Relaxed crystal structures

BaMnP2O7 (P-1), relaxed in r2SCAN+U:
{"group": "P-1", "cell": {"a": 5.475, "b": 7.21, "c": 7.609, "alpha": 102.42, "beta": 90.58, "gamma": 93.63}, "sites": [["Ba", "2i", 0.2224, 0.2712, 0.4342], ["Mn", "2i", 0.2057, 0.1224, 0.8971], ["P", "2i", 0.2856, 0.6766, 0.9025], ["P", "2i", 0.2871, 0.7681, 0.2929], ["O", "2i", 0.0656, 0.8899, 0.3059], ["O", "2i", 0.0944, 0.8268, 0.9013], ["O", "2i", 0.2274, 0.4945, 0.7692], ["O", "2i", 0.2667, 0.6245, 0.0988], ["O", "2i", 0.2797, 0.6483, 0.4333], ["O", "2i", 0.4577, 0.2304, 0.1074], ["O", "2i", 0.4742, 0.1089, 0.698]]}

Ba4Mn4VO3(PO4)(P2O7)3 (P1), relaxed in r2SCAN+U:
{"group": "P1", "cell": {"a": 10.989, "b": 7.231, "c": 7.626, "alpha": 101.77, "beta": 90.67, "gamma": 94.32}, "sites": [["Ba", "1a", 0.1112, 0.2712, 0.4342], ["Ba", "1a", 0.6108, 0.2721, 0.4455], ["Ba", "1a", 0.3968, 0.7252, 0.576], ["Ba", "1a", 0.888, 0.7305, 0.5767], ["Mn", "1a", 0.0998, 0.121, 0.9017], ["Mn", "1a", 0.6019, 0.125, 0.9085], ["Mn", "1a", 0.4, 0.8766, 0.117], ["Mn", "1a", 0.9017, 0.8752, 0.1138], ["V", "1a", 0.1443, 0.6658, 0.9171], ["P", "1a", 0.6444, 0.6795, 0.9135], ["P", "1a", 0.3565, 0.3168, 0.1054], ["P", "1a", 0.8573, 0.3222, 0.1078], ["P", "1a", 0.1465, 0.7673, 0.3193], ["P", "1a", 0.6465, 0.7667, 0.3011], ["P", "1a", 0.3551, 0.2281, 0.7161], ["P", "1a", 0.8549, 0.2335, 0.7169], ["O", "1a", 0.0377, 0.8902, 0.3216], ["O", "1a", 0.5375, 0.8891, 0.3149], ["O", "1a", 0.4659, 0.1094, 0.7044], ["O", "1a", 0.9633, 0.1104, 0.7019], ["O", "1a", 0.0391, 0.8308, 0.9064], ["O", "1a", 0.5514, 0.8308, 0.9141], ["O", "1a", 0.453, 0.1709, 0.1094], ["O", "1a", 0.9523, 0.1737, 0.1104], ["O", "1a", 0.1142, 0.4664, 0.7723], ["O", "1a", 0.6126, 0.5005, 0.7793], ["O", "1a", 0.3837, 0.4972, 0.2393], ["O", "1a", 0.8868, 0.5033, 0.2399], ["O", "1a", 0.1341, 0.6134, 0.1383], ["O", "1a", 0.6337, 0.6244, 0.1088], ["O", "1a", 0.3663, 0.3703, 0.9098], ["O", "1a", 0.8677, 0.3742, 0.911], ["O", "1a", 0.1412, 0.6622, 0.4728], ["O", "1a", 0.6412, 0.6462, 0.4416], ["O", "1a", 0.3593, 0.3495, 0.5764], ["O", "1a", 0.8593, 0.3557, 0.578], ["O", "1a", 0.2287, 0.219, 0.1119], ["O", "1a", 0.7286, 0.2296, 0.1175], ["O", "1a", 0.2862, 0.7671, 0.8987], ["O", "1a", 0.7737, 0.7696, 0.9047], ["O", "1a", 0.2357, 0.105, 0.7074], ["O", "1a", 0.7341, 0.113, 0.7085], ["O", "1a", 0.2679, 0.8861, 0.319], ["O", "1a", 0.767, 0.8877, 0.3099]]}

Ba4Mn4SbO3(PO4)(P2O7)3 (P1), relaxed in r2SCAN+U:
{"group": "P1", "cell": {"a": 11.142, "b": 7.238, "c": 7.551, "alpha": 100.72, "beta": 90.86, "gamma": 94.95}, "sites": [["Ba", "1a", 0.1112, 0.2712, 0.4342], ["Ba", "1a", 0.6096, 0.275, 0.4459], ["Ba", "1a", 0.4088, 0.7221, 0.5801], ["Ba", "1a", 0.8868, 0.7273, 0.5763], ["Mn", "1a", 0.0994, 0.1442, 0.8976], ["Mn", "1a", 0.6012, 0.1324, 0.9109], ["Mn", "1a", 0.4065, 0.8769, 0.1256], ["Mn", "1a", 0.9047, 0.8792, 0.1164], ["Sb", "1a", 0.1481, 0.6554, 0.9162], ["P", "1a", 0.6475, 0.6846, 0.9147], ["P", "1a", 0.358, 0.3137, 0.1071], ["P", "1a", 0.8568, 0.324, 0.1066], ["P", "1a", 0.1511, 0.7679, 0.3356], ["P", "1a", 0.6516, 0.7689, 0.3035], ["P", "1a", 0.3543, 0.2218, 0.714], ["P", "1a", 0.851, 0.229, 0.7124], ["O", "1a", 0.045, 0.8892, 0.3282], ["O", "1a", 0.5453, 0.8917, 0.3187], ["O", "1a", 0.4657, 0.11, 0.7036], ["O", "1a", 0.9532, 0.0997, 0.7008], ["O", "1a", 0.0381, 0.8376, 0.9092], ["O", "1a", 0.5584, 0.8376, 0.9152], ["O", "1a", 0.4541, 0.171, 0.114], ["O", "1a", 0.9513, 0.1789, 0.114], ["O", "1a", 0.1093, 0.4144, 0.7896], ["O", "1a", 0.6118, 0.5074, 0.7814], ["O", "1a", 0.3869, 0.4954, 0.237], ["O", "1a", 0.8868, 0.5081, 0.2325], ["O", "1a", 0.1373, 0.6054, 0.1599], ["O", "1a", 0.6361, 0.6279, 0.1123], ["O", "1a", 0.3662, 0.3643, 0.9074], ["O", "1a", 0.8652, 0.3709, 0.9051], ["O", "1a", 0.1436, 0.6654, 0.4948], ["O", "1a", 0.6455, 0.6472, 0.446], ["O", "1a", 0.3566, 0.3462, 0.5735], ["O", "1a", 0.8595, 0.3518, 0.5707], ["O", "1a", 0.2316, 0.2156, 0.1156], ["O", "1a", 0.7296, 0.2309, 0.12], ["O", "1a", 0.3033, 0.765, 0.9005], ["O", "1a", 0.7767, 0.7697, 0.905], ["O", "1a", 0.2378, 0.0944, 0.707], ["O", "1a", 0.7281, 0.1167, 0.7055], ["O", "1a", 0.2728, 0.8804, 0.3277], ["O", "1a", 0.7717, 0.888, 0.3112]]}

Ba4Mn4SiO3(PO4)(P2O7)3 (P1), relaxed in r2SCAN+U:
{"group": "P1", "cell": {"a": 10.804, "b": 7.193, "c": 7.692, "alpha": 102.68, "beta": 89.72, "gamma": 94.12}, "sites": [["Ba", "1a", 0.1112, 0.2712, 0.4342], ["Ba", "1a", 0.6131, 0.2681, 0.4384], ["Ba", "1a", 0.3747, 0.7174, 0.5667], ["Ba", "1a", 0.8949, 0.7358, 0.5666], ["Mn", "1a", 0.1027, 0.1185, 0.8989], ["Mn", "1a", 0.6021, 0.107, 0.9011], ["Mn", "1a", 0.3962, 0.8518, 0.1099], ["Mn", "1a", 0.8992, 0.8789, 0.1108], ["P", "1a", 0.1453, 0.6716, 0.9088], ["P", "1a", 0.6403, 0.6725, 0.9133], ["P", "1a", 0.3573, 0.3105, 0.0966], ["P", "1a", 0.8544, 0.3245, 0.1007], ["Si", "1a", 0.1412, 0.7605, 0.2901], ["P", "1a", 0.6393, 0.7619, 0.2946], ["P", "1a", 0.3604, 0.2188, 0.7078], ["P", "1a", 0.8573, 0.2384, 0.7149], ["O", "1a", 0.0295, 0.9001, 0.3069], ["O", "1a", 0.5238, 0.8789, 0.2963], ["O", "1a", 0.4713, 0.0946, 0.6945], ["O", "1a", 0.9695, 0.1177, 0.7014], ["O", "1a", 0.0496, 0.8209, 0.8995], ["O", "1a", 0.5339, 0.8137, 0.926], ["O", "1a", 0.4501, 0.1561, 0.099], ["O", "1a", 0.9511, 0.1752, 0.0982], ["O", "1a", 0.1326, 0.4989, 0.761], ["O", "1a", 0.6159, 0.4954, 0.7739], ["O", "1a", 0.3889, 0.4946, 0.2272], ["O", "1a", 0.88, 0.5053, 0.2371], ["O", "1a", 0.1268, 0.6095, 0.0903], ["O", "1a", 0.6357, 0.6139, 0.1044], ["O", "1a", 0.3706, 0.3613, 0.9015], ["O", "1a", 0.8657, 0.3821, 0.9083], ["O", "1a", 0.1393, 0.6456, 0.4444], ["O", "1a", 0.6317, 0.6494, 0.4381], ["O", "1a", 0.3683, 0.34, 0.5701], ["O", "1a", 0.8623, 0.3594, 0.5771], ["O", "1a", 0.2255, 0.2242, 0.1074], ["O", "1a", 0.7244, 0.228, 0.1086], ["O", "1a", 0.2782, 0.7769, 0.9169], ["O", "1a", 0.7639, 0.7862, 0.904], ["O", "1a", 0.2386, 0.0958, 0.6969], ["O", "1a", 0.7369, 0.112, 0.7036], ["O", "1a", 0.2767, 0.8812, 0.2854], ["O", "1a", 0.7561, 0.8948, 0.3059]]}

Ba4Mn4CrO3(PO4)(P2O7)3 (P1), relaxed in r2SCAN+U:
{"group": "P1", "cell": {"a": 10.967, "b": 7.245, "c": 7.61, "alpha": 101.58, "beta": 90.94, "gamma": 94.26}, "sites": [["Ba", "1a", 0.1112, 0.2712, 0.4342], ["Ba", "1a", 0.612, 0.2749, 0.4472], ["Ba", "1a", 0.4024, 0.7257, 0.5754], ["Ba", "1a", 0.8947, 0.7297, 0.5789], ["Mn", "1a", 0.1007, 0.1171, 0.9059], ["Mn", "1a", 0.6035, 0.1262, 0.9109], ["Mn", "1a", 0.4046, 0.8775, 0.1193], ["Mn", "1a", 0.9075, 0.8703, 0.1126], ["Cr", "1a", 0.1506, 0.6668, 0.9114], ["P", "1a", 0.6464, 0.6807, 0.915], ["P", "1a", 0.3588, 0.3183, 0.1076], ["P", "1a", 0.8597, 0.3219, 0.1098], ["P", "1a", 0.1523, 0.7677, 0.3165], ["P", "1a", 0.6521, 0.7681, 0.3032], ["P", "1a", 0.3553, 0.2302, 0.7178], ["P", "1a", 0.8557, 0.2335, 0.7187], ["O", "1a", 0.0435, 0.8913, 0.323], ["O", "1a", 0.5431, 0.8913, 0.3169], ["O", "1a", 0.4658, 0.1109, 0.7065], ["O", "1a", 0.9641, 0.1107, 0.7046], ["O", "1a", 0.042, 0.832, 0.9113], ["O", "1a", 0.5527, 0.8321, 0.9175], ["O", "1a", 0.4548, 0.1711, 0.11], ["O", "1a", 0.954, 0.1723, 0.1114], ["O", "1a", 0.1081, 0.4718, 0.7734], ["O", "1a", 0.6122, 0.5028, 0.7811], ["O", "1a", 0.3893, 0.4975, 0.2412], ["O", "1a", 0.8919, 0.502, 0.2416], ["O", "1a", 0.142, 0.6179, 0.1345], ["O", "1a", 0.6376, 0.6259, 0.111], ["O", "1a", 0.3671, 0.3726, 0.9116], ["O", "1a", 0.8682, 0.3739, 0.9125], ["O", "1a", 0.1479, 0.6598, 0.4688], ["O", "1a", 0.6462, 0.648, 0.4444], ["O", "1a", 0.3593, 0.352, 0.5781], ["O", "1a", 0.8599, 0.3554, 0.579], ["O", "1a", 0.2306, 0.2226, 0.1155], ["O", "1a", 0.7304, 0.2318, 0.1211], ["O", "1a", 0.2888, 0.7771, 0.9018], ["O", "1a", 0.7755, 0.7703, 0.9038], ["O", "1a", 0.2348, 0.1095, 0.7098], ["O", "1a", 0.7342, 0.1142, 0.7098], ["O", "1a", 0.2743, 0.8876, 0.3199], ["O", "1a", 0.7732, 0.8868, 0.3111]]}

Ba4Mn4MoO3(PO4)(P2O7)3 (P1), relaxed in r2SCAN+U:
{"group": "P1", "cell": {"a": 11.087, "b": 7.244, "c": 7.538, "alpha": 100.49, "beta": 91.22, "gamma": 94.59}, "sites": [["Ba", "1a", 0.1112, 0.2712, 0.4342], ["Ba", "1a", 0.6114, 0.2781, 0.4491], ["Ba", "1a", 0.4151, 0.7245, 0.5828], ["Ba", "1a", 0.895, 0.7263, 0.5816], ["Mn", "1a", 0.0998, 0.1266, 0.9033], ["Mn", "1a", 0.6042, 0.1338, 0.9156], ["Mn", "1a", 0.4098, 0.8819, 0.1298], ["Mn", "1a", 0.913, 0.8688, 0.1172], ["Mo", "1a", 0.157, 0.6518, 0.9128], ["P", "1a", 0.6508, 0.6851, 0.9182], ["P", "1a", 0.3599, 0.3175, 0.1107], ["P", "1a", 0.8609, 0.322, 0.1102], ["P", "1a", 0.158, 0.7684, 0.3377], ["P", "1a", 0.6577, 0.7704, 0.307], ["P", "1a", 0.3545, 0.2267, 0.7181], ["P", "1a", 0.8529, 0.2286, 0.7158], ["O", "1a", 0.0504, 0.8898, 0.3339], ["O", "1a", 0.551, 0.8945, 0.3218], ["O", "1a", 0.466, 0.1139, 0.7093], ["O", "1a", 0.9565, 0.1006, 0.7044], ["O", "1a", 0.0448, 0.8344, 0.9158], ["O", "1a", 0.5618, 0.8399, 0.92], ["O", "1a", 0.4563, 0.1731, 0.1148], ["O", "1a", 0.9543, 0.1736, 0.115], ["O", "1a", 0.1054, 0.4305, 0.7888], ["O", "1a", 0.612, 0.5093, 0.7853], ["O", "1a", 0.3917, 0.4967, 0.2416], ["O", "1a", 0.895, 0.5042, 0.2362], ["O", "1a", 0.1477, 0.6129, 0.1609], ["O", "1a", 0.6406, 0.6287, 0.1164], ["O", "1a", 0.3655, 0.3709, 0.911], ["O", "1a", 0.8669, 0.3696, 0.9085], ["O", "1a", 0.152, 0.6657, 0.498], ["O", "1a", 0.6515, 0.6491, 0.4506], ["O", "1a", 0.3562, 0.3506, 0.5768], ["O", "1a", 0.8601, 0.3513, 0.5736], ["O", "1a", 0.2332, 0.2201, 0.1194], ["O", "1a", 0.7325, 0.234, 0.1259], ["O", "1a", 0.3037, 0.7735, 0.9046], ["O", "1a", 0.7807, 0.7669, 0.9066], ["O", "1a", 0.2369, 0.1022, 0.7123], ["O", "1a", 0.7297, 0.1165, 0.7089], ["O", "1a", 0.2797, 0.8847, 0.3348], ["O", "1a", 0.7788, 0.8862, 0.3132]]}

Ba4Mn4(P2NO6)(P2O7)3 (P1), relaxed in r2SCAN+U:
{"group": "P1", "cell": {"a": 10.832, "b": 7.26, "c": 7.627, "alpha": 102.29, "beta": 90.6, "gamma": 94.32}, "sites": [["Ba", "1a", 0.1112, 0.2712, 0.4342], ["Ba", "1a", 0.6094, 0.2628, 0.4323], ["Ba", "1a", 0.3976, 0.718, 0.5625], ["Ba", "1a", 0.8894, 0.725, 0.5637], ["Mn", "1a", 0.104, 0.1132, 0.8954], ["Mn", "1a", 0.6027, 0.1106, 0.9021], ["Mn", "1a", 0.4104, 0.8543, 0.1119], ["Mn", "1a", 0.9006, 0.8709, 0.1032], ["P", "1a", 0.1515, 0.6765, 0.9043], ["P", "1a", 0.6436, 0.6688, 0.9079], ["P", "1a", 0.3576, 0.3087, 0.0958], ["P", "1a", 0.8608, 0.3151, 0.0998], ["P", "1a", 0.151, 0.7601, 0.2872], ["P", "1a", 0.6442, 0.7622, 0.2912], ["P", "1a", 0.3576, 0.2208, 0.7062], ["P", "1a", 0.8575, 0.2301, 0.7105], ["O", "1a", 0.0433, 0.8865, 0.3019], ["N", "1a", 0.5281, 0.884, 0.2981], ["O", "1a", 0.4682, 0.1001, 0.6979], ["O", "1a", 0.9678, 0.1074, 0.6944], ["O", "1a", 0.0532, 0.8207, 0.901], ["O", "1a", 0.5414, 0.8149, 0.9205], ["O", "1a", 0.4509, 0.1568, 0.0941], ["O", "1a", 0.9543, 0.1624, 0.0968], ["O", "1a", 0.1287, 0.5009, 0.763], ["O", "1a", 0.6125, 0.4961, 0.7661], ["O", "1a", 0.3908, 0.4883, 0.2295], ["O", "1a", 0.895, 0.4922, 0.236], ["O", "1a", 0.1361, 0.6157, 0.0952], ["O", "1a", 0.6425, 0.6098, 0.0982], ["O", "1a", 0.3665, 0.3628, 0.9006], ["O", "1a", 0.8714, 0.3714, 0.9055], ["O", "1a", 0.1482, 0.6457, 0.4303], ["O", "1a", 0.6435, 0.6438, 0.4339], ["O", "1a", 0.3641, 0.3405, 0.5665], ["O", "1a", 0.8629, 0.3518, 0.5726], ["O", "1a", 0.2261, 0.222, 0.1083], ["O", "1a", 0.7298, 0.2255, 0.1094], ["O", "1a", 0.2824, 0.7764, 0.9099], ["O", "1a", 0.7691, 0.7749, 0.8929], ["O", "1a", 0.2354, 0.099, 0.6928], ["O", "1a", 0.7356, 0.1093, 0.7021], ["O", "1a", 0.2756, 0.8766, 0.2879], ["O", "1a", 0.7699, 0.88, 0.3023]]}

Ba4Mn3Ti(P2O7)4 (P1), relaxed in r2SCAN+U:
{"group": "P1", "cell": {"a": 11.041, "b": 7.089, "c": 7.606, "alpha": 101.81, "beta": 89.94, "gamma": 93.86}, "sites": [["Ba", "1a", 0.1112, 0.2712, 0.4342], ["Ba", "1a", 0.6151, 0.2735, 0.4377], ["Ba", "1a", 0.3842, 0.7348, 0.5675], ["Ba", "1a", 0.8862, 0.7343, 0.5699], ["Mn", "1a", 0.103, 0.1342, 0.8987], ["Mn", "1a", 0.6002, 0.1351, 0.9012], ["Ti", "1a", 0.3964, 0.8602, 0.1073], ["Mn", "1a", 0.8955, 0.8769, 0.1047], ["P", "1a", 0.14, 0.678, 0.9053], ["P", "1a", 0.6429, 0.678, 0.9097], ["P", "1a", 0.3557, 0.3381, 0.0917], ["P", "1a", 0.8557, 0.3293, 0.0983], ["P", "1a", 0.1391, 0.7724, 0.2961], ["P", "1a", 0.6437, 0.7739, 0.3003], ["P", "1a", 0.3565, 0.2338, 0.7018], ["P", "1a", 0.8565, 0.235, 0.7095], ["O", "1a", 0.0282, 0.893, 0.3094], ["O", "1a", 0.5345, 0.8978, 0.3121], ["O", "1a", 0.4668, 0.112, 0.6932], ["O", "1a", 0.9668, 0.113, 0.6977], ["O", "1a", 0.0449, 0.8286, 0.9018], ["O", "1a", 0.5477, 0.8288, 0.9063], ["O", "1a", 0.4504, 0.189, 0.1017], ["O", "1a", 0.952, 0.18, 0.1017], ["O", "1a", 0.1132, 0.4901, 0.7768], ["O", "1a", 0.615, 0.4897, 0.7822], ["O", "1a", 0.3818, 0.5338, 0.211], ["O", "1a", 0.8819, 0.5158, 0.2286], ["O", "1a", 0.1302, 0.6277, 0.1035], ["O", "1a", 0.6342, 0.628, 0.1083], ["O", "1a", 0.3652, 0.3827, 0.8913], ["O", "1a", 0.866, 0.3818, 0.9011], ["O", "1a", 0.1365, 0.6505, 0.4376], ["O", "1a", 0.6376, 0.6525, 0.4422], ["O", "1a", 0.3615, 0.3527, 0.5574], ["O", "1a", 0.8608, 0.3552, 0.5666], ["O", "1a", 0.2281, 0.2459, 0.1071], ["O", "1a", 0.7288, 0.2324, 0.1085], ["O", "1a", 0.2668, 0.7743, 0.8928], ["O", "1a", 0.7701, 0.7723, 0.8966], ["O", "1a", 0.238, 0.109, 0.696], ["O", "1a", 0.7381, 0.1098, 0.7027], ["O", "1a", 0.2557, 0.9018, 0.3039], ["O", "1a", 0.7623, 0.8985, 0.3082]]}

Ba6Mn5V2O3(PO4)(P2O7)5 (P1), relaxed in r2SCAN+U:
{"group": "P1", "cell": {"a": 16.539, "b": 7.113, "c": 7.608, "alpha": 101.2, "beta": 90.15, "gamma": 94.53}, "sites": [["Ba", "1a", 0.0741, 0.2712, 0.428], ["Ba", "1a", 0.407, 0.2693, 0.4352], ["Ba", "1a", 0.7412, 0.2721, 0.4382], ["Ba", "1a", 0.263, 0.7275, 0.5701], ["Ba", "1a", 0.5915, 0.7289, 0.5688], ["Ba", "1a", 0.9231, 0.7328, 0.5734], ["Mn", "1a", 0.0658, 0.1278, 0.8955], ["Mn", "1a", 0.4014, 0.131, 0.8998], ["Mn", "1a", 0.7322, 0.1303, 0.9028], ["Mn", "1a", 0.2658, 0.8708, 0.1099], ["Mn", "1a", 0.9329, 0.8712, 0.1094], ["V", "1a", 0.6012, 0.8545, 0.1075], ["V", "1a", 0.0949, 0.6629, 0.9139], ["P", "1a", 0.4295, 0.679, 0.906], ["P", "1a", 0.7618, 0.6763, 0.9132], ["P", "1a", 0.237, 0.32, 0.0962], ["P", "1a", 0.5703, 0.3298, 0.0914], ["P", "1a", 0.903, 0.3261, 0.0994], ["P", "1a", 0.0962, 0.7687, 0.316], ["P", "1a", 0.4303, 0.768, 0.2939], ["P", "1a", 0.7631, 0.7718, 0.3015], ["P", "1a", 0.2367, 0.2274, 0.7073], ["P", "1a", 0.5701, 0.2281, 0.7017], ["P", "1a", 0.9024, 0.2327, 0.7093], ["O", "1a", 0.0236, 0.8918, 0.317], ["O", "1a", 0.357, 0.8893, 0.3082], ["O", "1a", 0.691, 0.8959, 0.3116], ["O", "1a", 0.311, 0.1097, 0.6962], ["O", "1a", 0.643, 0.1066, 0.6941], ["O", "1a", 0.9746, 0.109, 0.6961], ["O", "1a", 0.0247, 0.8288, 0.9017], ["O", "1a", 0.3666, 0.8294, 0.9045], ["O", "1a", 0.6976, 0.8245, 0.9101], ["O", "1a", 0.3011, 0.173, 0.1021], ["O", "1a", 0.631, 0.1763, 0.1013], ["O", "1a", 0.9668, 0.1782, 0.1055], ["O", "1a", 0.0762, 0.4569, 0.7738], ["O", "1a", 0.4098, 0.495, 0.7751], ["O", "1a", 0.7429, 0.4902, 0.7851], ["O", "1a", 0.2547, 0.5055, 0.226], ["O", "1a", 0.5912, 0.5242, 0.2083], ["O", "1a", 0.921, 0.5127, 0.2275], ["O", "1a", 0.0883, 0.6116, 0.137], ["O", "1a", 0.4221, 0.6243, 0.1029], ["O", "1a", 0.7561, 0.6255, 0.1116], ["O", "1a", 0.2439, 0.3728, 0.8987], ["O", "1a", 0.5768, 0.3745, 0.8907], ["O", "1a", 0.9106, 0.3773, 0.9009], ["O", "1a", 0.0924, 0.663, 0.4715], ["O", "1a", 0.4275, 0.6459, 0.436], ["O", "1a", 0.7581, 0.6512, 0.4449], ["O", "1a", 0.2392, 0.3493, 0.565], ["O", "1a", 0.5745, 0.3483, 0.5577], ["O", "1a", 0.906, 0.355, 0.5674], ["O", "1a", 0.152, 0.2212, 0.1046], ["O", "1a", 0.484, 0.2435, 0.1091], ["O", "1a", 0.8177, 0.2302, 0.1096], ["O", "1a", 0.1891, 0.7664, 0.8939], ["O", "1a", 0.515, 0.773, 0.8956], ["O", "1a", 0.8465, 0.7736, 0.9011], ["O", "1a", 0.1579, 0.1002, 0.7012], ["O", "1a", 0.4899, 0.1055, 0.6951], ["O", "1a", 0.8222, 0.1102, 0.7031], ["O", "1a", 0.1767, 0.8899, 0.3133], ["O", "1a", 0.5097, 0.8936, 0.3007], ["O", "1a", 0.8434, 0.8943, 0.3092]]}

Ba6Mn5Cr2O3(PO4)(P2O7)5 (P1), relaxed in r2SCAN+U:
{"group": "P1", "cell": {"a": 16.371, "b": 7.271, "c": 7.608, "alpha": 102.03, "beta": 90.84, "gamma": 94.13}, "sites": [["Ba", "1a", 0.0741, 0.2712, 0.428], ["Ba", "1a", 0.4093, 0.2746, 0.4379], ["Ba", "1a", 0.74, 0.2721, 0.4385], ["Ba", "1a", 0.2686, 0.7268, 0.5686], ["Ba", "1a", 0.5976, 0.7256, 0.5708], ["Ba", "1a", 0.9283, 0.7295, 0.5738], ["Mn", "1a", 0.0676, 0.1146, 0.8985], ["Mn", "1a", 0.404, 0.1251, 0.9034], ["Mn", "1a", 0.7346, 0.1215, 0.9084], ["Mn", "1a", 0.2697, 0.8805, 0.1133], ["Mn", "1a", 0.9369, 0.8741, 0.1082], ["Cr", "1a", 0.604, 0.8476, 0.1037], ["Cr", "1a", 0.1001, 0.6677, 0.905], ["P", "1a", 0.432, 0.682, 0.906], ["P", "1a", 0.7628, 0.6779, 0.9096], ["P", "1a", 0.2401, 0.3187, 0.1016], ["P", "1a", 0.5745, 0.3228, 0.1034], ["P", "1a", 0.9068, 0.3212, 0.1052], ["P", "1a", 0.101, 0.7681, 0.3104], ["P", "1a", 0.4357, 0.7657, 0.2921], ["P", "1a", 0.766, 0.7666, 0.2969], ["P", "1a", 0.2381, 0.2315, 0.7113], ["P", "1a", 0.5716, 0.2319, 0.7121], ["P", "1a", 0.9033, 0.2333, 0.7138], ["O", "1a", 0.028, 0.8912, 0.3176], ["O", "1a", 0.3637, 0.8915, 0.3083], ["O", "1a", 0.6926, 0.8885, 0.3047], ["O", "1a", 0.3121, 0.1123, 0.6987], ["O", "1a", 0.6444, 0.1092, 0.7003], ["O", "1a", 0.9762, 0.1107, 0.6983], ["O", "1a", 0.0273, 0.8325, 0.9066], ["O", "1a", 0.3696, 0.8334, 0.9095], ["O", "1a", 0.6973, 0.8254, 0.9152], ["O", "1a", 0.3043, 0.1713, 0.1031], ["O", "1a", 0.6398, 0.1812, 0.1058], ["O", "1a", 0.9704, 0.1724, 0.1055], ["O", "1a", 0.0717, 0.4741, 0.765], ["O", "1a", 0.4107, 0.5075, 0.7669], ["O", "1a", 0.7419, 0.5017, 0.7727], ["O", "1a", 0.2605, 0.497, 0.2369], ["O", "1a", 0.5925, 0.5051, 0.2355], ["O", "1a", 0.9279, 0.5005, 0.2391], ["O", "1a", 0.0946, 0.6182, 0.1275], ["O", "1a", 0.4247, 0.6232, 0.0992], ["O", "1a", 0.7586, 0.6221, 0.1045], ["O", "1a", 0.2461, 0.3735, 0.9063], ["O", "1a", 0.5783, 0.374, 0.9051], ["O", "1a", 0.9122, 0.374, 0.9088], ["O", "1a", 0.0985, 0.6611, 0.4624], ["O", "1a", 0.4324, 0.6485, 0.4343], ["O", "1a", 0.7615, 0.65, 0.4396], ["O", "1a", 0.2404, 0.3531, 0.5725], ["O", "1a", 0.5752, 0.3515, 0.5714], ["O", "1a", 0.906, 0.3546, 0.5748], ["O", "1a", 0.1544, 0.2231, 0.1087], ["O", "1a", 0.4883, 0.2295, 0.1138], ["O", "1a", 0.8208, 0.2292, 0.1164], ["O", "1a", 0.1927, 0.7777, 0.8955], ["O", "1a", 0.5189, 0.7726, 0.8995], ["O", "1a", 0.8475, 0.7755, 0.8991], ["O", "1a", 0.1575, 0.111, 0.7031], ["O", "1a", 0.4904, 0.112, 0.7], ["O", "1a", 0.8222, 0.1141, 0.7061], ["O", "1a", 0.1826, 0.8883, 0.314], ["O", "1a", 0.5176, 0.881, 0.2955], ["O", "1a", 0.8468, 0.8862, 0.3065]]}

Ba4Mn3Ga(P2O7)4 (P1), relaxed in r2SCAN+U:
{"group": "P1", "cell": {"a": 10.973, "b": 7.282, "c": 7.609, "alpha": 102.33, "beta": 91.56, "gamma": 94.44}, "sites": [["Ba", "1a", 0.1112, 0.2712, 0.4342], ["Ba", "1a", 0.6065, 0.2714, 0.4278], ["Ba", "1a", 0.4025, 0.7176, 0.5596], ["Ba", "1a", 0.898, 0.7194, 0.5587], ["Mn", "1a", 0.1007, 0.1198, 0.8943], ["Mn", "1a", 0.6052, 0.1106, 0.8862], ["Ga", "1a", 0.4022, 0.8431, 0.0954], ["Mn", "1a", 0.9054, 0.8697, 0.0983], ["P", "1a", 0.1463, 0.6815, 0.8922], ["P", "1a", 0.652, 0.6683, 0.8918], ["P", "1a", 0.3605, 0.2831, 0.1022], ["P", "1a", 0.859, 0.3154, 0.0915], ["P", "1a", 0.1565, 0.765, 0.2834], ["P", "1a", 0.6546, 0.7658, 0.2868], ["P", "1a", 0.3562, 0.2254, 0.7131], ["P", "1a", 0.8559, 0.225, 0.6993], ["O", "1a", 0.0478, 0.8858, 0.2994], ["O", "1a", 0.5459, 0.8888, 0.3039], ["O", "1a", 0.4638, 0.1012, 0.689], ["O", "1a", 0.9662, 0.1058, 0.6866], ["O", "1a", 0.0502, 0.8276, 0.8971], ["O", "1a", 0.5621, 0.8187, 0.8769], ["O", "1a", 0.442, 0.113, 0.084], ["O", "1a", 0.9515, 0.1643, 0.0937], ["O", "1a", 0.1128, 0.5027, 0.7576], ["O", "1a", 0.6183, 0.484, 0.7642], ["O", "1a", 0.4108, 0.4415, 0.2504], ["O", "1a", 0.8946, 0.4952, 0.2248], ["O", "1a", 0.1438, 0.6259, 0.0873], ["O", "1a", 0.6394, 0.6263, 0.0916], ["O", "1a", 0.3745, 0.3526, 0.9158], ["O", "1a", 0.8694, 0.3655, 0.895], ["O", "1a", 0.156, 0.6429, 0.4203], ["O", "1a", 0.6514, 0.6448, 0.4256], ["O", "1a", 0.3596, 0.3574, 0.5854], ["O", "1a", 0.8597, 0.3459, 0.5607], ["O", "1a", 0.2262, 0.2177, 0.111], ["O", "1a", 0.7284, 0.2289, 0.1011], ["O", "1a", 0.2735, 0.7789, 0.8791], ["O", "1a", 0.7829, 0.7535, 0.8835], ["O", "1a", 0.2333, 0.1093, 0.6989], ["O", "1a", 0.736, 0.1024, 0.6887], ["O", "1a", 0.2785, 0.8869, 0.2916], ["O", "1a", 0.7762, 0.8848, 0.2963]]}
